Relaxed structures: In0.8125Al0.1875As0.4375P0.5625/In0.75Al0.25As0.625P0.375 on InP(110)

Each layer is strained to the substrate's lattice, and an alloy is one quasirandom cell.

Bulk In0.8125Al0.1875As0.4375P0.5625, strained in its (110) plane (3 Al, 7 As, 13 In and 9 P atoms), relaxed in r2SCAN+rVV10:
32
Lattice="8.3226 0 0 0 11.77 0 0 0 8.3311" pbc="T T T"
As 6.226 4.341 0.928
In 4.227 0.021 0.969
P 2.097 4.497 1.023
In 8.306 5.925 0.979
In 4.182 5.973 1.026
As 6.223 10.086 1.03
As 2.096 10.3 1.018
In 8.257 11.743 1.015
As 0.006 1.456 3.148
As 4.157 1.453 3.144
In 2.083 3.041 3.128
P 4.27 7.406 3.149
As 8.221 7.407 3.147
In 6.241 2.987 3.175
In 2.131 8.823 3.173
Al 6.193 8.804 3.177
P 2.095 4.494 5.224
In 4.213 5.915 5.23
P 6.224 10.097 5.222
P 2.095 10.299 5.233
In 8.272 11.657 5.23
P 6.224 4.35 5.326
In 8.271 5.868 5.272
In 4.212 11.705 5.271
Al 6.192 2.938 7.236
In 2.08 8.779 7.244
Al 6.237 8.769 7.241
P 4.267 1.546 7.258
As 8.222 1.549 7.26
In 2.131 2.984 7.282
P 4.26 7.437 7.271
P 8.221 7.44 7.268

A superlattice of the two layers (14 Al, 34 As, 50 In and 30 P atoms), relaxed in r2SCAN:
128
Lattice="8.3226 0 0 0 11.77 0 0 0 33.3813" pbc="T T T"
In 0.063 5.952 0.934
As 2.075 10.139 0.851
P 2.09 4.4 0.968
In 4.113 5.96 1.047
In 0.011 11.739 1.008
In 4.141 11.746 0.978
As 6.247 4.478 1.063
As 6.234 10.181 1.156
As 4.144 1.43 3.144
In 2.079 3.021 3.122
As 8.231 7.411 3.123
In 2.124 8.832 3.133
As 0.017 1.431 3.154
In 6.244 2.961 3.193
P 4.255 7.415 3.152
Al 6.194 8.801 3.215
P 2.095 4.487 5.207
In 4.211 5.911 5.226
P 2.098 10.292 5.211
In 8.273 11.642 5.24
P 6.222 4.337 5.336
In 8.271 5.861 5.251
P 6.224 10.084 5.254
In 4.213 11.697 5.28
Al 6.191 2.932 7.246
In 2.079 8.771 7.231
P 4.267 1.538 7.266
As 8.221 1.542 7.262
In 2.129 2.976 7.268
P 4.259 7.426 7.272
P 8.221 7.424 7.262
Al 6.237 8.754 7.257
In 4.229 0.01 9.308
As 6.228 4.333 9.269
P 2.097 4.491 9.337
In 8.307 5.918 9.317
As 2.095 10.286 9.348
In 8.257 11.734 9.347
In 4.184 5.96 9.357
As 6.226 10.076 9.369
In 2.083 3.044 11.443
As 0.009 1.451 11.477
As 4.154 1.45 11.479
In 6.243 2.983 11.517
P 4.269 7.391 11.48
As 8.221 7.387 11.5
In 2.129 8.807 11.51
Al 6.193 8.783 11.505
P 2.097 4.495 13.543
P 6.225 10.081 13.531
In 8.273 11.628 13.54
In 4.214 5.924 13.577
P 2.098 10.276 13.584
In 4.215 11.686 13.593
P 6.222 4.349 13.668
In 8.271 5.872 13.654
In 2.127 2.909 15.537
P 4.277 1.503 15.593
As 8.213 1.51 15.564
Al 6.194 2.914 15.557
P 4.274 7.464 15.613
In 2.08 8.788 15.628
Al 6.242 8.813 15.579
P 8.209 7.459 15.659
As 6.244 4.317 17.574
In 4.204 5.93 17.642
P 6.242 10.15 17.572
As 2.074 4.448 17.654
In 8.274 5.956 17.718
In 8.239 11.738 17.672
In 4.25 11.757 17.656
As 2.084 10.282 17.773
As 4.18 1.465 19.816
As 8.304 1.47 19.811
In 2.08 3.01 19.839
In 6.276 8.815 19.788
In 6.243 3.063 19.876
As 4.179 7.254 19.899
P 8.3 7.259 19.929
In 2.042 8.753 19.914
P 6.26 4.656 21.898
Al 4.188 5.875 21.921
Al 8.3 5.956 21.929
P 6.252 10.302 21.865
In 0.031 11.716 21.914
In 4.124 11.689 21.913
As 2.066 4.539 21.996
P 2.062 10.187 22.015
As 0.089 1.57 23.949
As 4.073 1.567 23.943
Al 2.076 3.002 23.942
In 6.247 3.039 23.882
P 0.084 7.379 23.86
As 4.073 7.389 23.852
Al 2.027 8.767 23.902
In 6.283 8.819 23.928
As 2.065 4.35 25.984
In 4.126 5.93 26.027
In 0.038 5.989 26.028
As 2.066 10.136 25.964
P 6.254 10.246 26.049
In 4.172 11.724 26.021
In 8.311 11.746 26.029
As 6.258 4.467 26.054
As 4.174 1.444 28.177
As 8.313 1.45 28.185
In 2.08 2.987 28.22
In 6.247 3.044 28.246
P 8.316 7.277 28.25
In 2.039 8.778 28.227
In 6.284 8.833 28.201
As 4.17 7.279 28.268
Al 8.307 5.948 30.235
P 6.263 4.648 30.258
Al 4.187 5.865 30.269
P 2.063 10.203 30.334
P 6.256 10.309 30.294
In 0.034 11.734 30.312
In 4.125 11.7 30.297
As 2.067 4.538 30.356
P 0.096 7.355 32.16
As 4.065 7.358 32.207
Al 2.032 8.753 32.199
As 0.102 1.609 32.342
As 4.063 1.608 32.307
In 6.246 3.057 32.263
In 6.283 8.767 32.312
Al 2.083 3.072 32.368
